Relaxed structures: Nb4CuGa

In Nb4CuGa, every Ga atom was replaced by Al, In or Sn. Each began in the structure of Nb4CuGa, and the atoms and the lattice relaxed within its symmetry.

Nb4CuGa (I422), relaxed in SCAN+rVV10 (VASP):
{"group": "I422", "cell": {"a": 6.203, "c": 5.074}, "sites": [["Cu", "2a", 0, 0, 0], ["Ga", "2b", 0, 0, 0.5], ["Nb", "8j", 0.1543, 0.3457, 0.25]]}

Nb4CuGa (I422), relaxed in HISS (our DFT code):
{"group": "I422", "cell": {"a": 6.227, "c": 5.062}, "sites": [["Cu", "2a", 0, 0, 0], ["Ga", "2b", 0, 0, 0.5], ["Nb", "8j", 0.1544, 0.3456, 0.25]]}

Nb4CuAl (I422), relaxed in PBEsol (our DFT code):
{"group": "I422", "cell": {"a": 6.236, "c": 5.038}, "sites": [["Al", "2b", 0, 0, 0.5], ["Cu", "2a", 0, 0, 0], ["Nb", "8j", 0.1534, 0.3466, 0.25]]}

Nb4CuAl (I422), relaxed in SCAN+rVV10 (VASP):
{"group": "I422", "cell": {"a": 6.252, "c": 5.045}, "sites": [["Al", "2b", 0, 0, 0.5], ["Cu", "2a", 0, 0, 0], ["Nb", "8j", 0.1542, 0.3458, 0.25]]}

Nb4CuAl (I422), relaxed in HSE06 (our DFT code):
{"group": "I422", "cell": {"a": 6.266, "c": 5.065}, "sites": [["Al", "2b", 0, 0, 0.5], ["Cu", "2a", 0, 0, 0], ["Nb", "8j", 0.154, 0.346, 0.25]]}

Nb4CuIn (I422), relaxed in PBEsol (our DFT code):
{"group": "I422", "cell": {"a": 6.36, "c": 5.166}, "sites": [["Cu", "2a", 0, 0, 0], ["In", "2b", 0, 0, 0.5], ["Nb", "8j", 0.1477, 0.3523, 0.25]]}

Nb4CuIn (I422), relaxed in SCAN+rVV10 (VASP):
{"group": "I422", "cell": {"a": 6.376, "c": 5.181}, "sites": [["Cu", "2a", 0, 0, 0], ["In", "2b", 0, 0, 0.5], ["Nb", "8j", 0.1487, 0.3513, 0.25]]}

Nb4CuIn (I422), relaxed in HSE06 (our DFT code):
{"group": "I422", "cell": {"a": 6.399, "c": 5.189}, "sites": [["Cu", "2a", 0, 0, 0], ["In", "2b", 0, 0, 0.5], ["Nb", "8j", 0.1486, 0.3514, 0.25]]}

Nb4CuSn (I422), relaxed in PBEsol (our DFT code):
{"group": "I422", "cell": {"a": 6.351, "c": 5.201}, "sites": [["Cu", "2a", 0, 0, 0], ["Nb", "8j", 0.1492, 0.3508, 0.25], ["Sn", "2b", 0, 0, 0.5]]}

Nb4CuSn (I422), relaxed in SCAN+rVV10 (VASP):
{"group": "I422", "cell": {"a": 6.37, "c": 5.199}, "sites": [["Cu", "2a", 0, 0, 0], ["Nb", "8j", 0.1502, 0.3498, 0.25], ["Sn", "2b", 0, 0, 0.5]]}

Nb4CuSn (I422), relaxed in HISS (our DFT code):
{"group": "I422", "cell": {"a": 6.4, "c": 5.158}, "sites": [["Cu", "2a", 0, 0, 0], ["Nb", "8j", 0.1517, 0.3483, 0.25], ["Sn", "2b", 0, 0, 0.5]]}

Nb4CuSn (I422), relaxed in HSE06 (our DFT code):
{"group": "I422", "cell": {"a": 6.399, "c": 5.192}, "sites": [["Cu", "2a", 0, 0, 0], ["Nb", "8j", 0.1503, 0.3497, 0.25], ["Sn", "2b", 0, 0, 0.5]]}

Nb4CuSn (I422), held on the lattice of Nb4CuGa, relaxed in r2SCAN (our DFT code):
{"group": "I422", "cell": {"a": 6.24, "c": 5.099}, "sites": [["Cu", "2a", 0, 0, 0], ["Nb", "8j", 0.1498, 0.3502, 0.25], ["Sn", "2b", 0, 0, 0.5]]}

Nb4CuSn (I422), held on the lattice of Nb4CuGa, relaxed in PBEsol (our DFT code):
{"group": "I422", "cell": {"a": 6.192, "c": 5.064}, "sites": [["Cu", "2a", 0, 0, 0], ["Nb", "8j", 0.1489, 0.3511, 0.25], ["Sn", "2b", 0, 0, 0.5]]}

Nb4CuSn (I422), held on the lattice of Nb4CuGa, relaxed in SCAN+rVV10 (VASP):
{"group": "I422", "cell": {"a": 6.203, "c": 5.073}, "sites": [["Cu", "2a", 0, 0, 0], ["Nb", "8j", 0.1499, 0.3501, 0.25], ["Sn", "2b", 0, 0, 0.5]]}

Nb4CuSn (I422), held on the lattice of Nb4CuGa, relaxed in HSE06 (our DFT code):
{"group": "I422", "cell": {"a": 6.232, "c": 5.084}, "sites": [["Cu", "2a", 0, 0, 0], ["Nb", "8j", 0.15, 0.35, 0.25], ["Sn", "2b", 0, 0, 0.5]]}
